Relaxed crystal structures

SrY2ZrN4 (Cmmm), relaxed in r2SCAN:
{"group": "Cmmm", "cell": {"a": 9.782, "b": 7.002, "c": 3.416}, "sites": [["Zr", "2a", 0, 0, 0], ["Sr", "2b", 0.5, 0, 0], ["Y", "4f", 0.25, 0.25, 0.5], ["N", "4g", 0.2337, 0, 0], ["N", "4j", 0, 0.217, 0.5]]}

BaCe2ZrN4 (Cmmm), relaxed in r2SCAN:
{"group": "Cmmm", "cell": {"a": 10.045, "b": 7.367, "c": 3.485}, "sites": [["Zr", "2a", 0, 0, 0], ["Ba", "2b", 0.5, 0, 0], ["Ce", "4f", 0.25, 0.25, 0.5], ["N", "4g", 0.2248, 0, 0], ["N", "4j", 0, 0.2039, 0.5]]}

RbSc3Zr2N6 (P-3m1), relaxed in r2SCAN:
{"group": "P-3m1", "cell": {"a": 3.249, "c": 17.153}, "sites": [["Rb", "1a", 0, 0, 0], ["N", "2d", "1/3", "2/3", 0.1337], ["Zr", "2d", "1/3", "2/3", 0.8087], ["N", "2c", 0, 0, 0.2756], ["Sc", "2d", "1/3", "2/3", 0.3498], ["N", "2d", "1/3", "2/3", 0.575], ["Sc", "1b", 0, 0, 0.5]]}

CsLu3Zr2N6 (P-3m1), relaxed in r2SCAN:
{"group": "P-3m1", "cell": {"a": 3.346, "c": 17.899}, "sites": [["Cs", "1a", 0, 0, 0], ["N", "2d", "1/3", "2/3", 0.139], ["Zr", "2d", "1/3", "2/3", 0.8085], ["N", "2c", 0, 0, 0.2719], ["Lu", "2d", "1/3", "2/3", 0.347], ["N", "2d", "1/3", "2/3", 0.5764], ["Lu", "1b", 0, 0, 0.5]]}

CsLu2Zr2N5 (R-3m), relaxed in r2SCAN:
{"group": "R-3m", "cell": {"a": 3.346, "c": 45.496}, "sites": [["Cs", "3a", 0, 0, 0], ["N", "6c", 0, 0, 0.2787], ["Zr", "6c", 0, 0, 0.4087], ["N", "6c", 0, 0, 0.107], ["Lu", "6c", 0, 0, 0.1968], ["N", "3b", 0, 0, 0.5]]}

CsLuY2Zr2N6 (P-3m1), relaxed in PBEsol:
{"group": "P-3m1", "cell": {"a": 3.354, "c": 17.907}, "sites": [["Cs", "1a", 0, 0, 0], ["N", "2d", "1/3", "2/3", 0.1364], ["Zr", "2d", "1/3", "2/3", 0.8117], ["N", "2c", 0, 0, 0.2674], ["Y", "2d", "1/3", "2/3", 0.3451], ["N", "2d", "1/3", "2/3", 0.5753], ["Lu", "1b", 0, 0, 0.5]]}

CsLuSc2Zr2N6 (P-3m1), relaxed in PBEsol:
{"group": "P-3m1", "cell": {"a": 3.268, "c": 17.433}, "sites": [["Cs", "1a", 0, 0, 0], ["N", "2d", "1/3", "2/3", 0.1391], ["Zr", "2d", "1/3", "2/3", 0.8052], ["N", "2c", 0, 0, 0.2766], ["Sc", "2d", "1/3", "2/3", 0.3485], ["N", "2d", "1/3", "2/3", 0.5782], ["Lu", "1b", 0, 0, 0.5]]}

CsSc3Zr2N6 (P-3m1), relaxed in PBEsol:
{"group": "P-3m1", "cell": {"a": 3.242, "c": 17.286}, "sites": [["Cs", "1a", 0, 0, 0], ["N", "2d", "1/3", "2/3", 0.14], ["Zr", "2d", "1/3", "2/3", 0.8031], ["N", "2c", 0, 0, 0.2796], ["Sc", "2d", "1/3", "2/3", 0.3525], ["N", "2d", "1/3", "2/3", 0.5737], ["Sc", "1b", 0, 0, 0.5]]}

CsLuSc2Zr2N6 (P-3m1), relaxed in r2SCAN:
{"group": "P-3m1", "cell": {"a": 3.295, "c": 17.611}, "sites": [["Cs", "1a", 0, 0, 0], ["N", "2d", "1/3", "2/3", 0.1407], ["Zr", "2d", "1/3", "2/3", 0.8046], ["N", "2c", 0, 0, 0.2772], ["Sc", "2d", "1/3", "2/3", 0.3489], ["N", "2d", "1/3", "2/3", 0.5779], ["Lu", "1b", 0, 0, 0.5]]}

CsLuSc2Zr2N6 (P-3m1), relaxed in r2SCAN:
{"group": "P-3m1", "cell": {"a": 6.533, "c": 23.906}, "sites": [["Lu", "1b", 0, 0, 0.5], ["Lu", "3f", 0.5, 0, 0.5], ["N", "2d", "1/3", "2/3", 0.4428], ["N", "6i", 0.1667, 0.8333, 0.5575], ["Sc", "2d", "1/3", "2/3", 0.612], ["Sc", "6i", 0.8342, 0.1658, 0.6118], ["N", "2c", 0, 0, 0.664], ["N", "6i", 0.5006, 0.4994, 0.6643], ["Zr", "2d", "1/3", "2/3", 0.2775], ["Zr", "6i", 0.1678, 0.8322, 0.7264], ["N", "2d", "1/3", "2/3", 0.7647], ["N", "6i", 0.8326, 0.1674, 0.7657], ["Cs", "2c", 0, 0, 0.8601], ["Cs", "2d", "1/3", "2/3", 0.1385]]}

CsLuSc2Zr2N6 (P63/mmc), relaxed in r2SCAN:
{"group": "P6_3/mmc", "cell": {"a": 3.295, "c": 35.206}, "sites": [["Lu", "2a", 0, 0, 0], ["N", "4f", "1/3", "2/3", 0.0389], ["Sc", "4f", "1/3", "2/3", 0.9245], ["N", "4e", 0, 0, 0.1114], ["Zr", "4f", "1/3", "2/3", 0.1524], ["N", "4f", "1/3", "2/3", 0.8203], ["Cs", "2b", 0, 0, 0.25]]}
